Relaxed structures: P42/mnm MgF2(110) on P21/c BaO2H2(001)

5 cells of MgF2(110) on 2 of BaO2H2(001), with [1-10] along [100]; the film is strained by +3.3% and +2.9% in the plane and −1.0% along its normal. The learned potential PET-MAD placed the film on the substrate, for up to three pairs of terminations. DFT then relaxed up to 6 Å on each side of the interface, with the rest of the substrate held and the rest of the film rigid, and the same atoms of each slab alone.

The interface (32 Ba, 120 F, 64 H, 60 Mg and 64 O atoms), relaxed in r2SCAN+rVV10:
340
Lattice="6.6983 0 0 0 15.5805 0 0 0 50.4" pbc="T T F"
Ba 0.296 3.865 6.576
Ba 0.296 11.655 6.576
H 3.626 4.012 6.746
H 3.626 11.802 6.746
O 2.831 3.449 6.843
H 2.412 5.718 6.838
O 2.831 11.239 6.843
H 2.412 13.508 6.838
O 5.083 5.296 7.033
O 5.083 13.086 7.033
O 5.992 1.445 7.134
O 5.992 9.235 7.134
Ba 3.433 0.975 7.206
Ba 3.433 8.765 7.206
O 1.814 6.317 7.305
O 1.814 14.107 7.305
H 0.137 1.226 7.563
H 4.5 5.841 7.583
H 0.137 9.016 7.563
H 4.5 13.631 7.583
H 3.015 6.612 8.483
H 3.015 14.402 8.483
H 5.286 2.004 8.906
H 5.286 9.794 8.906
O 3.842 6.791 9.002
O 3.842 14.582 9.002
O 1.494 1.167 9.055
Ba 6.557 6.752 9.074
O 1.494 8.957 9.055
Ba 6.557 14.542 9.074
H 1.089 2.044 9.154
H 6.119 3.701 9.216
O 0.354 3.96 9.242
H 1.089 9.835 9.154
H 6.119 11.491 9.216
O 0.354 11.75 9.242
O 4.639 2.253 9.589
O 4.639 10.044 9.589
Ba 2.958 4.277 9.742
Ba 2.958 12.068 9.742
Ba 3.236 0.403 11.124
Ba 3.236 8.193 11.124
O 1.503 6.209 11.28
O 1.503 13.999 11.28
O 5.846 0.046 11.636
H 5.089 6.041 11.63
O 5.846 7.836 11.636
H 5.089 13.831 11.63
H 0.059 7.479 11.659
H 0.059 15.27 11.659
Ba 6.333 2.765 11.772
O 4.71 5.148 11.758
Ba 6.333 10.555 11.772
O 4.71 12.938 11.758
H 0.907 5.743 11.893
H 0.907 13.533 11.893
O 2.302 2.829 11.979
O 2.302 10.619 11.979
H 3.117 2.742 12.534
H 3.117 10.532 12.534
H 6.002 5.048 12.958
H 6.002 12.838 12.958
O 0.118 4.962 13.512
O 0.118 12.752 13.512
H 1.514 2.047 13.598
H 1.514 9.838 13.598
O 4.409 2.642 13.733
Ba 2.786 5.025 13.719
O 4.409 10.432 13.733
Ba 2.786 12.815 13.719
H 2.362 0.311 13.832
H 2.362 8.101 13.832
H 4.03 1.75 13.861
O 3.273 7.744 13.855
H 4.03 9.54 13.861
O 3.273 15.535 13.855
O 0.907 1.574 14.2
O 0.907 9.364 14.2
Ba 5.877 7.395 14.422
Ba 5.877 15.186 14.422
Ba 6.188 3.5 15.692
Ba 6.188 11.291 15.692
O 4.459 5.469 15.914
O 4.459 13.259 15.914
O 2.094 3.849 16.259
H 3.004 4.206 16.282
H 1.336 5.645 16.253
O 2.094 11.639 16.259
H 3.004 11.996 16.282
H 1.336 13.435 16.253
Ba 2.58 1.13 16.395
O 0.957 6.537 16.38
Ba 2.58 8.92 16.395
O 0.957 14.328 16.38
H 3.852 5.943 16.515
H 3.852 13.733 16.515
O 5.248 1.067 16.602
O 5.248 8.857 16.602
H 6.063 1.153 17.156
H 6.063 8.943 17.156
H 2.249 6.637 17.58
H 2.249 14.428 17.58
O 3.064 6.724 18.134
O 3.064 14.514 18.134
H 4.46 1.848 18.221
H 4.46 9.638 18.221
Ba 5.732 6.66 18.342
Ba 5.732 14.451 18.342
O 0.657 1.253 18.356
O 0.657 9.043 18.356
H 0.278 2.146 18.484
H 5.308 3.584 18.454
O 6.219 3.941 18.478
H 0.278 9.936 18.484
H 5.308 11.374 18.454
O 6.219 11.731 18.478
O 3.835 2.291 18.825
O 3.873 10.116 18.833
Ba 2.157 12.051 19.022
Ba 2.12 4.286 19.08
Ba 2.414 0.412 20.406
Ba 2.448 8.141 20.382
O 0.675 6.184 20.47
O 0.68 13.819 20.689
H 6.557 13.314 20.77
H 4.384 13.845 20.841
O 5.169 0.046 20.862
H 6.03 7.409 20.852
O 5.167 7.872 20.881
H 6.063 15.24 20.868
Ba 5.443 2.779 20.972
H 4.395 5.953 21.026
Ba 5.55 10.599 20.953
O 4.184 12.903 20.97
O 4.001 5.069 21.096
H 0.214 5.596 21.076
O 1.428 10.572 21.166
O 1.244 3.033 21.336
H 2.199 10.337 21.734
H 2.044 2.666 21.803
O 3.439 2.279 22.483
O 3.658 10.257 22.638
O 2.685 15.031 22.825
O 2.522 7.377 22.903
Ba 2.139 12.55 22.912
H 3.3 1.512 23.055
Ba 2.36 4.797 23.194
Ba 5.195 14.582 23.43
Ba 5.077 7.861 23.519
H 3.42 9.992 23.536
H 2.06 15.334 23.505
H 1.982 7.665 23.648
H 1.014 9.555 23.894
H 0.818 1.212 24.124
O 0.163 9.622 24.341
H 6.47 11.576 24.287
O 0.379 0.406 24.406
O 0.052 5.898 24.395
O 6.658 12.532 24.363
H 6.063 5.224 24.46
F 3.617 12.725 25.198
F 3.707 0.211 25.288
F 3.626 3.416 25.253
F 3.673 6.334 25.302
F 3.603 9.453 25.269
Mg 0.271 9.554 26.347
Mg 0.325 0.23 26.388
Mg 3.662 1.792 26.423
Mg 0.256 6.366 26.389
F 1.545 7.905 26.388
F 5.619 7.93 26.391
F 1.595 11.119 26.422
Mg 3.621 11.101 26.449
Mg 0.209 12.656 26.37
F 1.563 14.2 26.442
F 5.642 14.287 26.398
F 5.698 1.847 26.489
F 1.61 1.854 26.456
F 1.591 4.784 26.463
F 5.62 11.061 26.532
Mg 3.57 14.244 26.531
Mg 3.651 4.833 26.591
F 5.675 4.762 26.602
Mg 3.545 7.953 26.562
Mg 0.298 3.296 26.688
F 3.624 12.66 27.747
F 3.589 0.238 27.771
F 3.618 3.274 27.797
F 3.59 6.407 27.803
F 3.569 9.529 27.769
F 0.293 0.214 28.407
F 0.281 6.403 28.408
F 0.29 9.515 28.385
F 0.251 12.661 28.396
F 0.312 3.299 28.554
Mg 3.62 0.193 29.716
Mg 0.279 1.721 29.75
F 4.945 1.742 29.737
Mg 3.623 3.29 29.736
Mg 0.276 4.881 29.746
F 2.312 4.862 29.732
F 4.937 4.862 29.72
Mg 3.621 6.42 29.742
Mg 0.272 7.983 29.677
F 2.304 7.973 29.721
F 4.935 7.977 29.704
Mg 3.613 9.544 29.717
Mg 0.268 11.093 29.666
F 2.3 11.101 29.711
F 4.933 11.089 29.708
Mg 3.622 12.651 29.707
Mg 0.273 14.206 29.672
F 2.306 14.21 29.703
F 4.936 14.217 29.699
F 2.308 1.742 29.757
F 0.271 0.187 30.979
F 0.271 3.303 30.979
F 0.271 6.419 30.979
F 0.271 9.535 30.979
F 0.271 12.651 30.979
F 3.62 0.187 31.676
F 3.62 3.303 31.676
F 3.62 6.419 31.676
F 3.62 9.535 31.676
F 3.62 12.651 31.676
Mg 0.272 0.189 32.934
F 1.587 1.742 32.935
Mg 3.62 1.745 32.934
F 5.655 1.751 32.936
Mg 0.272 3.305 32.934
F 1.587 4.858 32.935
Mg 3.62 4.861 32.934
F 5.655 4.867 32.936
Mg 0.272 6.421 32.934
F 1.587 7.974 32.935
Mg 3.62 7.977 32.934
F 5.655 7.983 32.936
Mg 0.272 9.537 32.934
F 1.587 11.09 32.935
Mg 3.62 11.093 32.934
F 5.655 11.099 32.936
Mg 0.272 12.653 32.934
F 1.587 14.206 32.935
Mg 3.62 14.209 32.934
F 5.655 14.215 32.936
F 3.62 0.187 34.191
F 3.62 3.303 34.191
F 3.62 6.419 34.191
F 3.62 9.535 34.191
F 3.62 12.651 34.191
F 0.271 0.187 34.888
F 0.271 3.303 34.888
F 0.271 6.419 34.888
F 0.271 9.535 34.888
F 0.271 12.651 34.888
Mg 3.621 0.189 36.146
Mg 0.271 1.745 36.146
F 4.936 1.742 36.147
F 2.306 1.751 36.148
Mg 3.621 3.305 36.146
Mg 0.271 4.861 36.146
F 2.306 4.867 36.148
F 4.936 4.858 36.147
Mg 3.621 6.421 36.146
Mg 0.271 7.977 36.146
F 2.306 7.983 36.148
F 4.936 7.974 36.147
Mg 3.621 9.537 36.146
Mg 0.271 11.093 36.146
F 2.306 11.099 36.148
F 4.936 11.09 36.147
Mg 3.621 12.653 36.146
Mg 0.271 14.209 36.146
F 2.306 14.215 36.148
F 4.936 14.206 36.147
F 0.271 0.187 37.403
F 0.271 3.303 37.403
F 0.271 6.419 37.403
F 0.271 9.535 37.403
F 0.271 12.651 37.403
F 3.62 0.187 38.1
F 3.62 3.303 38.1
F 3.62 6.419 38.1
F 3.62 9.535 38.1
F 3.62 12.651 38.1
Mg 3.622 1.745 39.331
Mg 3.622 4.861 39.331
Mg 3.622 7.977 39.331
Mg 3.622 11.093 39.331
Mg 3.622 14.209 39.331
Mg 0.273 0.187 39.405
F 1.597 1.745 39.374
F 5.649 1.745 39.373
Mg 0.273 3.304 39.405
F 1.597 4.861 39.374
F 5.649 4.862 39.373
Mg 0.273 6.42 39.405
F 1.597 7.977 39.374
F 5.649 7.978 39.373
Mg 0.273 9.536 39.405
F 1.597 11.093 39.374
F 5.649 11.094 39.373
Mg 0.273 12.652 39.405
F 1.597 14.209 39.374
F 5.649 14.21 39.373
F 3.618 0.186 40.609
F 3.618 3.302 40.609
F 3.618 6.418 40.609
F 3.618 9.534 40.609
F 3.618 12.651 40.609
F 0.272 0.187 41.365
F 0.272 3.303 41.365
F 0.272 6.419 41.365
F 0.272 9.535 41.365
F 0.272 12.651 41.365
Mg 3.621 0.189 42.52
Mg 3.621 3.305 42.52
Mg 3.621 6.421 42.52
Mg 3.621 9.537 42.52
Mg 3.621 12.653 42.52
F 2.376 1.745 42.711
F 4.868 1.746 42.718
F 2.376 4.861 42.711
F 4.868 4.862 42.718
F 2.376 7.978 42.711
F 4.868 7.978 42.718
F 2.376 11.094 42.711
F 4.868 11.094 42.718
F 2.376 14.21 42.711
F 4.868 14.21 42.718
Mg 0.272 1.746 42.755
Mg 0.272 4.862 42.755
Mg 0.272 7.978 42.755
Mg 0.272 11.094 42.755
Mg 0.272 14.21 42.755
F 0.27 0.187 43.874
F 0.27 3.303 43.874
F 0.27 6.419 43.874
F 0.27 9.535 43.874
F 0.27 12.651 43.874

The strained slab of P42/mnm MgF2(110) alone (120 F and 60 Mg atoms), relaxed in r2SCAN+rVV10:
180
Lattice="6.6983 0 0 0 15.5805 0 0 0 32" pbc="T T F"
F 3.631 0.18 6.674
F 3.632 3.296 6.674
F 3.631 6.412 6.675
F 3.631 9.528 6.675
F 3.63 12.644 6.674
F 1.527 1.738 7.835
Mg 3.631 1.738 7.777
F 5.736 1.738 7.834
F 1.527 4.854 7.833
Mg 3.631 4.854 7.777
F 5.736 4.854 7.833
F 1.527 7.97 7.833
Mg 3.631 7.97 7.778
F 5.735 7.97 7.833
F 1.527 11.086 7.833
Mg 3.631 11.086 7.778
F 5.735 11.086 7.834
F 1.527 14.202 7.833
Mg 3.631 14.202 7.777
F 5.735 14.202 7.833
Mg 0.282 0.179 8.019
Mg 0.282 3.296 8.019
Mg 0.282 6.412 8.019
Mg 0.282 9.528 8.019
Mg 0.282 12.644 8.019
F 3.631 0.18 9.184
F 3.631 3.296 9.184
F 3.631 6.412 9.184
F 3.631 9.528 9.184
F 3.631 12.645 9.184
F 0.282 0.18 9.933
F 0.281 3.296 9.932
F 0.282 6.412 9.932
F 0.281 9.528 9.932
F 0.281 12.644 9.933
Mg 3.631 0.18 11.14
Mg 3.631 3.296 11.14
Mg 3.631 6.412 11.14
Mg 3.631 9.528 11.14
Mg 3.631 12.645 11.14
Mg 0.282 1.738 11.209
F 2.308 1.738 11.174
F 4.954 1.738 11.175
Mg 0.282 4.854 11.209
F 2.308 4.854 11.175
F 4.954 4.854 11.175
Mg 0.282 7.97 11.209
F 2.308 7.97 11.175
F 4.954 7.97 11.175
Mg 0.282 11.086 11.209
F 2.308 11.086 11.175
F 4.954 11.086 11.174
Mg 0.282 14.203 11.209
F 2.308 14.203 11.174
F 4.954 14.202 11.174
F 0.281 0.18 12.44
F 0.281 3.296 12.44
F 0.281 6.412 12.44
F 0.281 9.528 12.44
F 0.281 12.645 12.44
F 3.631 0.18 13.137
F 3.631 3.297 13.137
F 3.631 6.413 13.137
F 3.631 9.529 13.137
F 3.631 12.645 13.137
Mg 0.282 0.182 14.395
F 1.598 1.735 14.397
Mg 3.631 1.738 14.396
F 5.665 1.744 14.397
Mg 0.282 3.298 14.395
F 1.598 4.851 14.397
Mg 3.631 4.854 14.396
F 5.665 4.86 14.397
Mg 0.282 6.414 14.395
F 1.598 7.967 14.397
Mg 3.631 7.971 14.396
F 5.665 7.976 14.397
Mg 0.282 9.53 14.395
F 1.598 11.083 14.397
Mg 3.631 11.087 14.396
F 5.665 11.092 14.397
Mg 0.282 12.646 14.395
F 1.598 14.199 14.397
Mg 3.631 14.203 14.396
F 5.665 14.209 14.397
F 3.631 0.18 15.652
F 3.631 3.296 15.652
F 3.631 6.412 15.652
F 3.631 9.528 15.652
F 3.631 12.645 15.652
F 0.282 0.18 16.349
F 0.282 3.297 16.349
F 0.282 6.413 16.349
F 0.282 9.529 16.349
F 0.282 12.645 16.349
Mg 3.631 0.182 17.607
Mg 0.281 1.738 17.607
F 2.316 1.744 17.609
F 4.947 1.735 17.608
Mg 3.631 3.298 17.607
Mg 0.281 4.854 17.607
F 2.316 4.86 17.609
F 4.947 4.851 17.608
Mg 3.631 6.414 17.607
Mg 0.281 7.971 17.607
F 2.316 7.976 17.609
F 4.947 7.967 17.608
Mg 3.631 9.53 17.607
Mg 0.281 11.087 17.607
F 2.316 11.092 17.609
F 4.947 11.083 17.608
Mg 3.631 12.646 17.607
Mg 0.281 14.203 17.607
F 2.316 14.209 17.609
F 4.947 14.199 17.608
F 0.281 0.18 18.864
F 0.281 3.296 18.864
F 0.281 6.412 18.864
F 0.281 9.528 18.864
F 0.281 12.645 18.864
F 3.631 0.18 19.561
F 3.631 3.297 19.561
F 3.631 6.413 19.561
F 3.631 9.529 19.561
F 3.631 12.645 19.561
F 1.608 1.738 20.835
Mg 3.632 1.738 20.792
F 5.66 1.739 20.834
F 1.608 4.854 20.835
Mg 3.632 4.854 20.792
F 5.66 4.855 20.834
F 1.608 7.971 20.835
Mg 3.632 7.971 20.792
F 5.66 7.971 20.834
F 1.608 11.087 20.835
Mg 3.632 11.087 20.792
F 5.66 11.087 20.834
F 1.608 14.203 20.835
Mg 3.632 14.203 20.792
F 5.66 14.203 20.834
Mg 0.284 0.181 20.866
Mg 0.284 3.297 20.866
Mg 0.284 6.413 20.866
Mg 0.284 9.529 20.866
Mg 0.284 12.645 20.866
F 3.629 0.18 22.07
F 3.629 3.296 22.07
F 3.629 6.412 22.07
F 3.629 9.528 22.07
F 3.629 12.644 22.07
F 0.282 0.18 22.826
F 0.282 3.296 22.826
F 0.282 6.412 22.826
F 0.282 9.528 22.826
F 0.282 12.645 22.826
Mg 3.632 0.182 23.981
Mg 3.632 3.298 23.981
Mg 3.632 6.414 23.981
Mg 3.632 9.53 23.981
Mg 3.632 12.646 23.981
Mg 0.282 1.739 24.216
F 2.386 1.739 24.172
F 4.879 1.74 24.179
Mg 0.282 4.855 24.216
F 2.386 4.855 24.172
F 4.879 4.856 24.179
Mg 0.282 7.971 24.216
F 2.386 7.971 24.172
F 4.879 7.972 24.179
Mg 0.282 11.088 24.216
F 2.386 11.087 24.172
F 4.879 11.088 24.179
Mg 0.282 14.204 24.216
F 2.386 14.203 24.172
F 4.879 14.204 24.179
F 0.28 0.18 25.335
F 0.28 3.297 25.335
F 0.28 6.413 25.335
F 0.28 9.529 25.335
F 0.28 12.645 25.335
